Relaxed structures from a DFT study of these cases:
- a 2-atom Ir cluster on monolayer 1T-PtSe2
- a single Ir adatom on monolayer 1T-PtSe2
- a 3-atom Ir cluster on monolayer 1T-PtSe2
- a 4-atom Ir cluster on monolayer 1T-PtSe2
- a 5-atom Ir cluster on monolayer 1T-PtSe2
- a 6-atom Ir cluster on monolayer 1T-PtSe2

They can include metastable forms and reference structures, such as a clean host or a free molecule. Learned potentials proposed many of the starting structures, and made any amorphous part.

A slab (Ir5Pt16Se32, net moment 3 μB), relaxed in r2SCAN+rVV10:
53
Lattice="14.7368 0 0 7.3684 12.7624 0 0 0 21.2" pbc="T T F"
Se 7.372 2.031 1.893
Se 11.163 2.08 1.882
Se 5.484 5.347 1.889
Se 9.283 5.347 1.904
Se 20.297 11.73 1.943
Se 3.62 2.083 2.031
Se 14.733 2.119 1.975
Se 12.889 5.348 2.042
Se 16.529 5.289 2.027
Se 7.415 8.617 1.991
Se 18.399 8.561 1.961
Se 9.213 11.708 2.033
Se 16.561 11.686 2.002
Se 11.028 8.512 2.144
Se 14.698 8.514 2.072
Se 12.865 11.689 2.119
Pt 9.273 3.14 3.142
Pt 5.518 3.163 3.227
Pt 7.378 6.407 3.203
Pt 14.734 0.013 3.324
Pt 12.909 3.184 3.303
Pt 18.401 6.395 3.287
Pt 16.576 9.58 3.344
Pt 20.261 9.627 3.303
Pt 18.442 12.759 3.269
Pt 16.547 3.176 3.376
Pt 11.046 6.354 3.404
Pt 14.724 6.379 3.384
Pt 9.197 9.612 3.432
Pt 12.883 9.568 3.448
Pt 11.018 12.756 3.434
Pt 14.761 12.753 3.366
Se 7.462 4.199 4.344
Se 5.539 7.471 4.528
Se 9.259 1.098 4.589
Se 12.888 1.063 4.622
Se 11.017 4.173 4.616
Se 3.761 4.29 4.644
Se 18.424 10.659 4.64
Se 1.795 1.067 4.716
Se 5.561 1.116 4.705
Se 14.715 4.242 4.693
Se 12.885 7.418 4.748
Se 16.6 7.444 4.667
Se 14.764 10.643 4.726
Se 7.325 10.681 4.689
Se 9.114 7.329 4.766
Se 11.038 10.641 4.783
Ir 5.037 4.492 6.592
Ir 7.476 3.933 6.664
Ir 8.135 6.232 6.736
Ir 5.808 6.766 6.69
Ir 5.84 2.159 6.77

A slab (Ir5Pt16Se32, net moment 1 μB), relaxed in r2SCAN+rVV10:
53
Lattice="14.7368 0 0 7.3684 12.7624 0 0 0 21.2" pbc="T T F"
Se 5.269 5.159 1.761
Se 7.387 8.451 1.806
Se 14.703 2.184 1.919
Se 16.442 5.245 1.868
Se 18.297 8.511 1.929
Se 3.692 2.101 2.025
Se 9.384 5.323 2.046
Se 12.89 5.311 1.987
Se 11.198 8.468 2.02
Se 9.234 11.762 1.972
Se 20.237 11.771 1.959
Se 7.387 2.165 2.128
Se 11.015 2.154 2.064
Se 14.755 8.538 2.057
Se 16.571 11.713 2.141
Se 12.896 11.71 2.155
Pt 7.235 6.235 2.942
Pt 18.279 6.319 3.183
Pt 9.241 9.513 3.172
Pt 20.242 9.544 3.154
Pt 14.728 0.053 3.278
Pt 12.9 3.2 3.324
Pt 16.543 3.172 3.275
Pt 14.731 6.373 3.312
Pt 3.658 0.024 3.423
Pt 11.071 0.034 3.405
Pt 5.474 3.22 3.357
Pt 9.253 3.242 3.434
Pt 11.177 6.391 3.427
Pt 12.943 9.563 3.443
Pt 16.568 9.563 3.428
Pt 7.372 0.035 3.464
Se 5.458 7.344 4.336
Se 7.374 10.528 4.433
Se 3.602 4.272 4.608
Se 14.745 4.251 4.623
Se 1.784 1.093 4.669
Se 12.937 1.092 4.67
Se 11.117 4.265 4.741
Se 7.366 4.411 4.683
Se 16.578 7.396 4.66
Se 10.966 10.542 4.738
Se 18.555 10.621 4.694
Se 5.503 1.115 4.758
Se 9.237 1.098 4.769
Se 13.011 7.447 4.767
Se 9.497 7.597 4.83
Se 14.759 10.656 4.789
Ir 7.461 6.779 5.597
Ir 7.291 9.241 6.409
Ir 9.72 9.291 6.416
Ir 5.27 7.794 6.634
Ir 19.709 10.189 6.682

A slab (Ir5Pt16Se32, net moment 3 μB), relaxed in r2SCAN+rVV10:
53
Lattice="14.7368 0 0 7.3684 12.7624 0 0 0 21.2" pbc="T T F"
Se 3.724 2.168 1.884
Se 16.529 5.425 1.91
Se 7.352 8.453 1.89
Se 18.305 8.493 1.909
Se 9.258 11.669 1.895
Se 7.414 2.113 2.046
Se 14.684 2.169 1.96
Se 5.529 5.315 1.951
Se 20.199 11.72 1.959
Se 11.086 2.109 2.136
Se 9.247 5.291 2.05
Se 12.878 5.295 2.083
Se 11.142 8.487 2.064
Se 14.662 8.549 2.081
Se 12.963 11.633 2.057
Se 16.594 11.722 2.075
Pt 3.709 0.014 3.246
Pt 16.587 3.257 3.191
Pt 20.207 9.53 3.193
Pt 7.377 12.756 3.235
Pt 5.532 3.197 3.294
Pt 7.363 6.372 3.298
Pt 18.4 6.392 3.256
Pt 9.207 9.543 3.252
Pt 16.555 9.572 3.348
Pt 7.387 0.001 3.397
Pt 9.226 3.184 3.411
Pt 12.926 3.191 3.442
Pt 11.061 6.37 3.404
Pt 14.724 6.402 3.352
Pt 18.438 12.737 3.44
Pt 12.898 9.573 3.482
Se 1.892 1.161 4.433
Se 7.306 10.545 4.437
Se 5.491 1.077 4.639
Se 3.67 4.267 4.571
Se 5.505 7.449 4.573
Se 16.591 7.439 4.644
Se 9.177 7.467 4.647
Se 7.342 4.268 4.665
Se 14.818 4.268 4.655
Se 18.447 10.56 4.651
Se 10.89 10.728 4.723
Se 13.037 0.982 4.757
Se 9.219 1.062 4.756
Se 11.06 4.251 4.76
Se 12.894 7.42 4.766
Se 14.764 10.652 4.761
Ir 1.751 0.91 6.716
Ir 7.47 10.799 6.719
Ir 14.137 0.349 6.811
Ir 9.815 11.363 6.799
Ir 8.29 12.239 8.633

A slab (Ir5Pt16Se32, net moment 3 μB), relaxed in r2SCAN+rVV10:
53
Lattice="14.7368 0 0 7.3684 12.7624 0 0 0 21.2" pbc="T T F"
Se 10.968 2.174 1.89
Se 14.786 2.151 1.888
Se 16.477 11.626 1.868
Se 20.249 11.619 1.899
Se 12.909 11.652 1.934
Se 3.75 2.12 1.962
Se 7.36 2.151 1.995
Se 12.884 5.39 2.039
Se 16.578 5.372 2.022
Se 14.726 8.51 1.969
Se 18.448 8.497 2.035
Se 9.284 11.613 2
Se 5.556 5.35 2.076
Se 9.22 5.35 2.129
Se 11.044 8.502 2.05
Se 7.386 8.533 2.155
Pt 18.339 12.731 3.131
Pt 12.876 3.205 3.229
Pt 7.383 12.739 3.205
Pt 1.868 3.201 3.282
Pt 5.539 3.194 3.35
Pt 12.905 9.565 3.322
Pt 16.56 9.562 3.291
Pt 11.112 12.738 3.301
Pt 14.723 12.745 3.261
Pt 9.192 3.175 3.367
Pt 11.064 6.414 3.446
Pt 14.74 6.411 3.376
Pt 18.425 6.396 3.379
Pt 9.248 9.573 3.448
Pt 20.239 9.593 3.406
Pt 7.374 6.397 3.455
Se 12.795 1.001 4.336
Se 1.867 1.045 4.529
Se 5.554 1.05 4.639
Se 9.212 1 4.58
Se 14.731 4.164 4.645
Se 14.74 10.642 4.613
Se 18.358 10.703 4.602
Se 3.672 4.24 4.666
Se 7.365 4.228 4.729
Se 11.087 4.181 4.717
Se 5.504 7.469 4.749
Se 12.927 7.484 4.72
Se 16.579 7.472 4.686
Se 11.12 10.656 4.692
Se 9.223 7.459 4.793
Se 7.315 10.783 4.773
Ir 14.271 2.961 6.592
Ir 12.604 1.101 6.658
Ir 1.152 1.189 6.7
Ir 21.666 12.168 6.734
Ir 11.835 3.39 6.777

A slab (Ir5Pt16Se32, net moment 1 μB), relaxed in r2SCAN+rVV10:
53
Lattice="14.7368 0 0 7.3684 12.7624 0 0 0 21.2" pbc="T T F"
Se 16.575 11.413 1.447
Se 7.207 2.179 1.813
Se 11.211 2.175 1.808
Se 12.64 11.629 1.925
Se 20.518 11.625 1.918
Se 9.211 5.449 2.048
Se 14.703 8.517 2.048
Se 18.456 8.517 2.048
Se 9.215 11.676 2.05
Se 3.633 2.114 2.106
Se 14.789 2.116 2.099
Se 5.537 5.34 2.102
Se 12.884 5.344 2.101
Se 16.578 5.336 2.108
Se 7.38 8.478 2.088
Se 11.044 8.477 2.09
Pt 14.753 12.619 2.783
Pt 18.406 12.615 2.782
Pt 9.211 3.196 3.089
Pt 16.581 9.635 3.261
Pt 5.49 3.162 3.389
Pt 12.929 3.163 3.381
Pt 16.577 3.211 3.449
Pt 14.733 6.417 3.417
Pt 18.423 6.416 3.416
Pt 5.587 9.587 3.375
Pt 9.212 9.557 3.399
Pt 12.836 9.588 3.376
Pt 7.415 12.751 3.418
Pt 11.007 12.752 3.428
Pt 7.37 6.398 3.456
Pt 11.05 6.397 3.458
Se 9.214 0.925 3.923
Se 14.712 10.815 4.525
Se 18.449 10.814 4.529
Se 7.423 4.086 4.639
Se 10.999 4.084 4.64
Se 16.58 7.545 4.714
Se 7.391 10.629 4.731
Se 11.031 10.627 4.735
Se 1.839 1.087 4.8
Se 3.695 4.296 4.755
Se 14.721 4.295 4.751
Se 5.515 7.471 4.765
Se 9.21 7.456 4.781
Se 12.906 7.472 4.766
Se 13.152 1.186 4.94
Se 5.265 1.188 4.956
Ir 7.451 0.381 5.486
Ir 10.969 0.377 5.492
Ir 10.405 2.647 6.462
Ir 8.01 2.65 6.461
Ir 9.205 0.596 7.3

A slab (Ir5Pt16Se32, net moment 1 μB), relaxed in r2SCAN+rVV10:
53
Lattice="14.7368 0 0 7.3684 12.7624 0 0 0 21.2" pbc="T T F"
Se 8.06 8.869 1.103
Pt 6.979 6.748 1.526
Se 5.216 5.104 1.649
Se 16.383 5.176 1.843
Se 18.157 8.499 1.802
Pt 5.746 9.212 1.765
Se 9.114 5.329 1.91
Se 12.972 5.284 1.901
Se 11.242 8.491 1.902
Se 11.01 2.013 2.014
Se 14.779 2.014 2.032
Se 7.311 2.056 2.111
Se 20.301 11.69 2.078
Se 3.696 2.019 2.21
Se 14.744 8.568 2.167
Se 16.543 11.66 2.2
Se 12.808 11.683 2.306
Se 9.178 11.645 2.366
Pt 18.232 6.302 3.019
Pt 11.084 6.362 3.124
Pt 9.332 9.258 3.186
Pt 9.181 3.163 3.313
Pt 12.874 3.162 3.254
Pt 14.729 6.333 3.318
Pt 16.543 3.18 3.367
Pt 5.54 3.268 3.377
Pt 12.862 9.506 3.498
Pt 16.624 9.563 3.504
Pt 14.709 12.75 3.529
Pt 18.426 12.691 3.463
Pt 22.068 12.756 3.572
Pt 10.995 12.734 3.662
Se 6.21 7.807 3.814
Ir 8.488 6.587 3.954
Se 11.045 4.293 4.52
Se 14.679 4.228 4.622
Se 12.814 1.155 4.719
Se 3.746 4.442 4.66
Se 7.432 4.383 4.662
Se 12.845 7.315 4.664
Se 16.726 7.404 4.731
Se 9.227 1.095 4.751
Se 1.796 1.175 4.86
Se 5.545 1.154 4.864
Se 14.71 10.6 4.876
Se 10.865 10.479 5.014
Se 18.357 10.658 5.004
Ir 4.555 7.042 5.272
Ir 5.736 9.443 5.448
Ir 8.412 9.365 5.621
Se 7.197 11.377 5.631
Ir 6.95 7.309 6.091
Se 9.367 7.17 6.163

A slab (Ir5Pt16Se32, net moment 1.3 μB), relaxed in PBEsol:
53
Lattice="14.8016 0 0 7.4008 12.8186 0 0 0 21.2933" pbc="T T F"
Se 11.006 2.188 1.887
Se 14.883 2.166 1.913
Se 20.365 11.639 1.935
Se 16.555 11.67 1.91
Se 3.748 2.139 2.017
Se 7.372 2.147 2.016
Se 14.794 8.539 2.035
Se 12.968 11.693 1.971
Se 5.579 5.377 2.127
Se 16.646 5.395 2.085
Se 12.938 5.454 2.078
Se 11.08 8.55 2.122
Se 18.51 8.525 2.08
Se 9.297 11.67 2.067
Se 9.266 5.384 2.173
Se 7.426 8.573 2.218
Pt 18.433 12.782 3.112
Pt 12.929 3.242 3.185
Pt 7.419 12.781 3.236
Pt 1.879 3.211 3.312
Pt 12.962 9.607 3.35
Pt 16.634 9.606 3.317
Pt 11.155 12.796 3.313
Pt 14.79 12.798 3.265
Pt 5.56 3.206 3.361
Pt 9.232 3.186 3.352
Pt 14.804 6.446 3.411
Pt 18.505 6.421 3.404
Pt 20.332 9.626 3.427
Pt 7.408 6.422 3.478
Pt 11.111 6.448 3.477
Pt 9.279 9.625 3.501
Se 12.86 1.039 4.241
Se 1.879 1.044 4.537
Se 9.271 1.004 4.535
Se 5.581 1.049 4.611
Se 14.769 4.169 4.613
Se 14.806 10.695 4.607
Se 18.452 10.765 4.58
Se 7.405 4.234 4.7
Se 11.131 4.18 4.68
Se 3.696 4.258 4.664
Se 5.527 7.495 4.742
Se 12.981 7.521 4.727
Se 16.657 7.508 4.688
Se 11.177 10.714 4.686
Se 9.261 7.486 4.796
Se 7.34 10.809 4.788
Ir 12.671 0.958 6.501
Ir 14.274 2.864 6.507
Ir 1.132 1.18 6.697
Ir 11.892 3.318 6.673
Ir 7.031 12.133 6.713

A slab (Ir5Pt16Se32, net moment 1.4 μB), relaxed in rev-vdW-DF2:
53
Lattice="14.8747 0 0 7.4374 12.8819 0 0 0 21.3984" pbc="T T F"
Se 11.062 2.198 1.89
Se 14.95 2.177 1.903
Se 16.646 11.736 1.897
Se 20.46 11.704 1.925
Se 13.037 11.75 1.945
Se 3.769 2.153 1.999
Se 7.407 2.162 2.003
Se 14.866 8.586 2.005
Se 9.345 11.732 2.046
Se 5.608 5.402 2.115
Se 16.731 5.418 2.065
Se 13 5.47 2.066
Se 11.138 8.592 2.094
Se 18.599 8.56 2.056
Se 9.311 5.406 2.164
Se 7.462 8.611 2.201
Pt 18.522 12.845 3.148
Pt 12.993 3.259 3.222
Pt 1.887 3.227 3.329
Pt 16.715 9.652 3.324
Pt 7.457 12.845 3.258
Pt 11.215 12.858 3.323
Pt 14.862 12.862 3.278
Pt 5.587 3.222 3.381
Pt 9.275 3.2 3.381
Pt 14.877 6.48 3.416
Pt 18.595 6.452 3.419
Pt 13.026 9.655 3.356
Pt 20.43 9.672 3.438
Pt 7.445 6.453 3.498
Pt 11.168 6.482 3.49
Pt 9.329 9.671 3.507
Se 12.925 1.043 4.299
Se 1.894 1.049 4.58
Se 9.305 1.006 4.592
Se 14.879 10.746 4.645
Se 18.537 10.803 4.629
Se 5.609 1.052 4.658
Se 11.185 4.209 4.748
Se 14.846 4.198 4.669
Se 3.712 4.279 4.715
Se 16.736 7.545 4.728
Se 11.233 10.766 4.726
Se 7.439 4.256 4.757
Se 5.553 7.535 4.789
Se 9.309 7.527 4.842
Se 13.049 7.561 4.766
Se 7.379 10.86 4.838
Ir 12.74 0.975 6.58
Ir 14.358 2.894 6.598
Ir 1.156 1.193 6.767
Ir 11.958 3.355 6.77
Ir 7.076 12.198 6.795

A slab (Ir5Pt16Se32, net moment 0.9 μB), relaxed in PBEsol:
53
Lattice="14.8016 0 0 7.4008 12.8186 0 0 0 21.2933" pbc="T T F"
Se 16.652 11.448 1.496
Se 7.231 2.201 1.822
Se 11.269 2.201 1.819
Se 12.674 11.67 1.961
Se 20.63 11.668 1.956
Se 3.646 2.114 2.149
Se 14.857 2.114 2.146
Se 9.251 5.493 2.097
Se 7.413 8.515 2.142
Se 11.09 8.515 2.143
Se 14.766 8.557 2.115
Se 18.537 8.556 2.114
Se 9.252 11.728 2.106
Se 5.563 5.372 2.157
Se 12.939 5.373 2.156
Se 16.652 5.362 2.165
Pt 14.802 12.672 2.746
Pt 18.502 12.671 2.743
Pt 9.251 3.217 3.068
Pt 16.652 9.681 3.305
Pt 5.518 3.174 3.388
Pt 12.984 3.174 3.384
Pt 14.798 6.443 3.447
Pt 18.505 6.443 3.448
Pt 5.614 9.63 3.403
Pt 9.251 9.597 3.422
Pt 12.888 9.63 3.405
Pt 16.652 3.221 3.465
Pt 7.403 6.426 3.489
Pt 11.099 6.426 3.489
Pt 7.448 12.805 3.45
Pt 11.054 12.806 3.454
Se 9.252 0.931 3.866
Se 14.77 10.892 4.487
Se 18.534 10.892 4.485
Se 7.463 4.087 4.611
Se 11.04 4.086 4.61
Se 3.717 4.3 4.741
Se 14.784 4.3 4.738
Se 16.652 7.573 4.717
Se 7.427 10.674 4.733
Se 11.075 10.673 4.736
Se 1.849 1.099 4.8
Se 5.539 7.506 4.766
Se 9.251 7.493 4.78
Se 12.963 7.505 4.767
Se 5.33 1.184 4.925
Se 13.172 1.184 4.919
Ir 7.505 0.359 5.452
Ir 10.997 0.358 5.451
Ir 8.061 2.638 6.404
Ir 10.444 2.636 6.403
Ir 9.251 0.601 7.263

A slab (Ir5Pt16Se32, net moment 0.9 μB), relaxed in rev-vdW-DF2:
53
Lattice="14.8747 0 0 7.4374 12.8819 0 0 0 21.3984" pbc="T T F"
Se 16.734 11.52 1.482
Se 7.274 2.203 1.829
Se 11.321 2.198 1.832
Se 12.748 11.731 1.939
Se 20.718 11.729 1.943
Se 3.665 2.134 2.131
Se 14.928 2.133 2.13
Se 5.589 5.394 2.139
Se 13.003 5.395 2.138
Se 16.734 5.389 2.144
Se 9.297 5.508 2.082
Se 7.448 8.56 2.113
Se 11.144 8.56 2.111
Se 14.84 8.598 2.087
Se 18.629 8.599 2.089
Se 9.297 11.783 2.071
Pt 14.879 12.733 2.793
Pt 18.589 12.729 2.798
Pt 9.297 3.23 3.109
Pt 16.735 9.735 3.305
Pt 5.543 3.189 3.414
Pt 13.05 3.19 3.414
Pt 9.297 9.645 3.424
Pt 5.642 9.677 3.411
Pt 12.951 9.678 3.406
Pt 16.733 3.24 3.48
Pt 7.439 6.46 3.495
Pt 11.154 6.461 3.494
Pt 14.872 6.478 3.457
Pt 18.596 6.478 3.457
Pt 7.486 12.868 3.452
Pt 11.107 12.868 3.452
Se 9.297 0.933 3.941
Se 14.839 10.923 4.561
Se 18.629 10.921 4.57
Se 7.495 4.114 4.673
Se 11.1 4.114 4.674
Se 1.86 1.098 4.834
Se 3.732 4.33 4.788
Se 14.861 4.332 4.788
Se 5.568 7.543 4.806
Se 9.297 7.531 4.815
Se 13.025 7.545 4.803
Se 16.734 7.62 4.755
Se 7.465 10.728 4.767
Se 11.129 10.727 4.765
Se 5.327 1.189 4.981
Se 13.268 1.19 4.98
Ir 7.522 0.371 5.523
Ir 11.073 0.372 5.525
Ir 8.095 2.656 6.495
Ir 10.499 2.658 6.497
Ir 9.297 0.596 7.341

A slab (Ir6Pt16Se32, net moment 2 μB), relaxed in r2SCAN+rVV10:
54
Lattice="14.7368 0 0 7.3684 12.7624 0 0 0 21.2" pbc="T T F"
Se 7.36 8.425 1.834
Se 20.209 11.745 1.908
Se 9.249 11.756 1.887
Se 3.692 2.142 2.03
Se 14.732 2.206 1.973
Se 5.465 5.28 2.011
Se 9.279 5.276 2.012
Se 12.92 5.35 2.016
Se 16.531 5.332 1.984
Se 11.197 8.444 1.967
Se 18.294 8.445 1.961
Se 14.741 8.513 2.041
Se 7.371 2.118 2.069
Se 11.057 2.127 2.067
Se 12.919 11.669 2.072
Se 16.561 11.686 2.076
Pt 9.22 9.544 3.124
Pt 14.73 0.065 3.237
Pt 20.248 9.551 3.151
Pt 16.571 3.231 3.345
Pt 7.364 6.356 3.281
Pt 18.376 6.368 3.347
Pt 11.051 12.759 3.334
Pt 5.518 3.185 3.382
Pt 9.221 3.184 3.389
Pt 12.911 3.225 3.363
Pt 11.094 6.37 3.371
Pt 14.742 6.398 3.363
Pt 12.917 9.555 3.394
Pt 16.565 9.559 3.381
Pt 18.422 12.749 3.368
Pt 14.737 12.754 3.404
Se 7.371 10.657 4.356
Se 1.843 1.081 4.623
Se 5.556 7.495 4.595
Se 9.199 7.487 4.563
Se 5.502 1.047 4.706
Se 9.226 1.053 4.72
Se 12.91 1.066 4.679
Se 3.673 4.264 4.692
Se 7.368 4.282 4.672
Se 11.064 4.258 4.713
Se 14.745 4.282 4.685
Se 12.91 7.439 4.723
Se 16.574 7.441 4.708
Se 10.883 10.619 4.655
Se 14.741 10.631 4.743
Se 18.535 10.593 4.651
Ir 8.73 10.764 6.437
Ir 6.294 10.738 6.534
Ir 6.258 8.375 6.638
Ir 8.715 8.383 6.631
Ir 1.287 0.387 6.748
Ir 13.617 0.346 6.782

A slab (Ir6Pt16Se32, net moment 2 μB), relaxed in r2SCAN+rVV10:
54
Lattice="14.7368 0 0 7.3684 12.7624 0 0 0 21.2" pbc="T T F"
Se 3.591 2.17 1.905
Se 7.438 2.173 1.899
Se 12.906 11.6 1.858
Se 9.096 11.664 1.924
Se 9.237 5.349 2.005
Se 5.51 5.379 1.992
Se 7.347 8.524 1.953
Se 11.051 8.478 1.999
Se 18.422 8.553 1.993
Se 16.677 11.667 2.006
Se 20.286 11.666 1.954
Se 11.066 2.118 2.08
Se 14.705 2.123 2.066
Se 12.916 5.315 2.083
Se 16.6 5.34 2.092
Se 14.764 8.502 2.074
Pt 10.998 12.723 3.147
Pt 5.501 3.225 3.217
Pt 14.768 12.724 3.191
Pt 7.372 6.425 3.322
Pt 5.53 9.578 3.319
Pt 9.187 9.563 3.283
Pt 12.872 9.56 3.336
Pt 9.216 3.199 3.353
Pt 12.897 3.191 3.414
Pt 16.577 3.199 3.389
Pt 11.057 6.385 3.372
Pt 14.754 6.388 3.413
Pt 18.444 6.424 3.371
Pt 16.622 9.569 3.392
Pt 18.462 12.744 3.375
Pt 22.071 12.74 3.363
Se 5.486 0.99 4.284
Se 7.317 4.269 4.583
Se 11.017 10.672 4.575
Se 14.719 10.665 4.646
Se 1.888 1.028 4.652
Se 12.9 1.049 4.725
Se 9.103 1.078 4.704
Se 3.751 4.198 4.737
Se 11.034 4.26 4.717
Se 14.755 4.253 4.74
Se 5.552 7.485 4.675
Se 9.202 7.468 4.66
Se 12.886 7.462 4.713
Se 16.609 7.452 4.732
Se 7.37 10.608 4.651
Se 18.47 10.63 4.695
Ir 5.308 0.582 6.555
Ir 2.962 1.128 6.701
Ir 7.756 1.22 6.658
Ir 4.551 3.017 6.658
Ir 6.902 3.487 6.704
Ir 14.394 11.644 6.716

A slab (Ir6Pt16Se32, net moment 2 μB), relaxed in r2SCAN+rVV10:
54
Lattice="14.7368 0 0 7.3684 12.7624 0 0 0 21.2" pbc="T T F"
Se 16.363 11.51 1.691
Se 7.27 2.116 1.841
Se 11.209 2.173 1.833
Se 12.666 11.588 1.944
Se 3.622 2.113 2.049
Se 12.897 5.339 2.05
Se 5.556 5.358 2.045
Se 9.232 5.468 1.974
Se 10.998 8.5 2.038
Se 14.683 8.495 2.029
Se 18.472 8.533 2.021
Se 20.438 11.686 2.007
Se 14.796 2.093 2.107
Se 16.592 5.319 2.071
Se 7.367 8.519 2.063
Se 9.12 11.694 2.082
Pt 18.352 12.651 2.884
Pt 9.239 3.242 3.105
Pt 14.608 12.68 3.089
Pt 5.526 3.186 3.326
Pt 16.556 9.569 3.282
Pt 1.858 3.206 3.432
Pt 12.948 3.18 3.362
Pt 3.709 6.411 3.367
Pt 7.386 6.415 3.392
Pt 11.057 6.416 3.394
Pt 14.743 6.397 3.38
Pt 12.815 9.547 3.36
Pt 5.564 9.603 3.377
Pt 9.185 9.57 3.395
Pt 10.97 12.742 3.385
Pt 0.005 0.008 3.493
Se 9.224 0.981 4.061
Se 5.541 1.026 4.587
Se 7.459 4.163 4.601
Se 11.058 4.169 4.594
Se 18.406 10.807 4.582
Se 3.741 4.281 4.697
Se 14.747 4.295 4.73
Se 12.903 7.444 4.732
Se 5.53 7.465 4.724
Se 9.214 7.454 4.741
Se 16.606 7.479 4.683
Se 14.778 10.535 4.71
Se 11.018 10.63 4.722
Se 1.872 1.097 4.8
Se 7.365 10.62 4.767
Se 13.157 1.287 5.029
Ir 10.952 0.52 5.633
Ir 15.752 12.403 5.821
Ir 8.228 2.904 6.452
Ir 10.622 2.886 6.542
Ir 6.612 1.149 6.65
Ir 9.354 0.993 7.65

A slab (Ir6Pt16Se32, net moment 0.9 μB), relaxed in r2SCAN+rVV10:
54
Lattice="14.7368 0 0 7.3684 12.7624 0 0 0 21.2" pbc="T T F"
Se 12.897 5.325 1.687
Se 10.973 1.991 1.923
Se 14.818 1.991 1.924
Se 3.745 2.095 1.918
Se 7.308 2.095 1.917
Se 9.053 5.316 1.929
Se 16.737 5.314 1.931
Se 10.976 8.643 1.925
Se 14.812 8.643 1.925
Se 12.895 11.795 1.902
Se 5.527 5.362 2.083
Se 9.175 11.678 2.078
Se 16.614 11.679 2.076
Se 7.358 8.512 2.24
Se 18.43 8.511 2.24
Se 20.262 11.678 2.231
Pt 12.896 3.158 3.084
Pt 11.031 6.399 3.085
Pt 14.758 6.397 3.086
Pt 1.911 3.148 3.239
Pt 9.143 3.149 3.237
Pt 12.894 9.663 3.22
Pt 3.695 0.009 3.301
Pt 7.358 0.01 3.3
Pt 5.527 3.179 3.304
Pt 0.033 0.004 3.472
Pt 11.019 0.004 3.472
Pt 3.694 6.345 3.481
Pt 7.358 6.346 3.482
Pt 9.236 9.599 3.477
Pt 16.553 9.599 3.475
Pt 5.525 9.569 3.579
Se 11.057 4.254 4.297
Se 14.733 4.254 4.3
Se 12.895 7.454 4.308
Se 5.526 1.064 4.616
Se 1.91 1.099 4.674
Se 9.143 1.101 4.673
Se 12.894 1.247 4.749
Se 3.685 4.169 4.677
Se 7.37 4.17 4.676
Se 11.127 10.681 4.667
Se 14.662 10.682 4.667
Se 9.387 7.341 4.763
Se 16.4 7.339 4.763
Se 5.526 7.394 4.863
Se 7.411 10.659 4.857
Se 18.376 10.659 4.857
Ir 11.562 4.513 6.498
Ir 14.227 4.511 6.501
Ir 12.894 6.814 6.501
Ir 12.893 2.498 6.741
Ir 10.491 6.685 6.748
Ir 15.297 6.681 6.751

A slab (Ir6Pt16Se32), relaxed in r2SCAN+rVV10:
54
Lattice="14.7368 0 0 7.3684 12.7624 0 0 0 21.2" pbc="T T F"
Se 15.049 2.258 1.437
Se 10.931 2.264 1.811
Se 20.268 11.519 1.774
Se 12.805 5.571 1.922
Se 9.414 11.522 1.903
Se 16.557 5.347 2.042
Se 16.459 11.64 2.046
Se 3.721 2.086 2.058
Se 7.367 2.104 2.128
Se 5.518 5.304 2.124
Se 9.189 5.368 2.121
Se 7.411 8.474 2.109
Se 11.056 8.532 2.06
Se 14.742 8.532 2.073
Se 18.391 8.498 2.089
Se 12.937 11.718 2.108
Pt 0.114 0.044 2.722
Pt 13.055 3.246 2.732
Pt 18.41 12.761 3.072
Pt 16.545 3.145 3.252
Pt 5.507 3.169 3.436
Pt 9.232 3.242 3.409
Pt 11.029 6.435 3.433
Pt 14.683 6.423 3.357
Pt 18.388 6.365 3.417
Pt 5.56 9.556 3.381
Pt 9.233 9.56 3.438
Pt 12.904 9.58 3.403
Pt 16.556 9.561 3.439
Pt 11.071 12.701 3.381
Pt 7.35 6.376 3.466
Pt 14.733 12.749 3.483
Se 13.014 1.121 3.891
Se 1.682 0.941 4.526
Se 14.579 4.18 4.493
Se 18.534 10.758 4.613
Se 9.403 1.092 4.666
Se 3.598 4.206 4.723
Se 16.55 7.419 4.749
Se 12.891 7.467 4.731
Se 11.069 10.623 4.746
Se 5.496 1.057 4.785
Se 7.347 4.229 4.776
Se 5.478 7.446 4.755
Se 9.183 7.457 4.812
Se 14.729 10.615 4.784
Se 10.795 4.446 4.957
Se 7.36 10.353 4.993
Ir 12.629 2.947 5.464
Ir 21.696 12.668 5.486
Ir 10.997 1.241 6.474
Ir 19.494 11.84 6.481
Ir 13.333 1.165 7.372
Ir 11.902 3.107 7.804

A slab (Ir6Pt16Se32, net moment 2 μB), relaxed in r2SCAN+rVV10:
54
Lattice="14.7368 0 0 7.3684 12.7624 0 0 0 21.2" pbc="T T F"
Se 7.316 1.442 1.142
Se 11.072 2.436 1.618
Se 16.671 11.364 1.802
Se 3.658 2.143 1.921
Se 20.389 11.564 1.884
Pt 6.001 3.233 2.044
Pt 8.705 3.266 1.976
Se 12.776 11.468 1.965
Se 9.16 11.714 1.969
Se 14.713 2.177 2.052
Se 9.124 5.595 2.138
Se 7.347 8.553 2.069
Se 16.63 5.339 2.249
Se 12.866 5.381 2.194
Se 5.578 5.556 2.186
Se 18.409 8.437 2.235
Se 11.084 8.485 2.153
Se 14.749 8.474 2.255
Pt 11.131 0.122 2.694
Pt 14.74 12.541 3.003
Pt 11.024 12.727 3.271
Pt 22.093 12.745 3.313
Pt 1.904 3.169 3.434
Pt 12.758 3.227 3.358
Pt 9.213 9.619 3.371
Pt 20.259 9.606 3.448
Pt 11.027 6.406 3.546
Pt 12.867 9.525 3.536
Pt 14.738 6.346 3.565
Pt 3.715 6.356 3.627
Pt 7.368 6.558 3.613
Pt 16.629 9.518 3.554
Se 9.281 1.038 3.857
Se 5.633 0.86 4.462
Se 12.688 0.976 4.492
Se 1.858 1.021 4.652
Ir 6 3.212 4.676
Se 7.385 10.685 4.69
Se 11.009 10.68 4.728
Ir 8.792 3.146 4.793
Se 14.69 4.141 4.781
Se 14.841 10.755 4.817
Se 3.756 4.162 4.91
Se 10.998 4.257 4.853
Se 12.901 7.427 4.911
Se 16.546 7.408 4.941
Se 5.498 7.571 4.917
Se 9.264 7.613 4.852
Se 18.454 10.397 5.037
Se 7.374 4.979 5.544
Ir 17.948 12.723 5.463
Ir 7.251 1.584 6.159
Ir 15.729 12.212 6.526
Ir 9.596 1.795 6.854
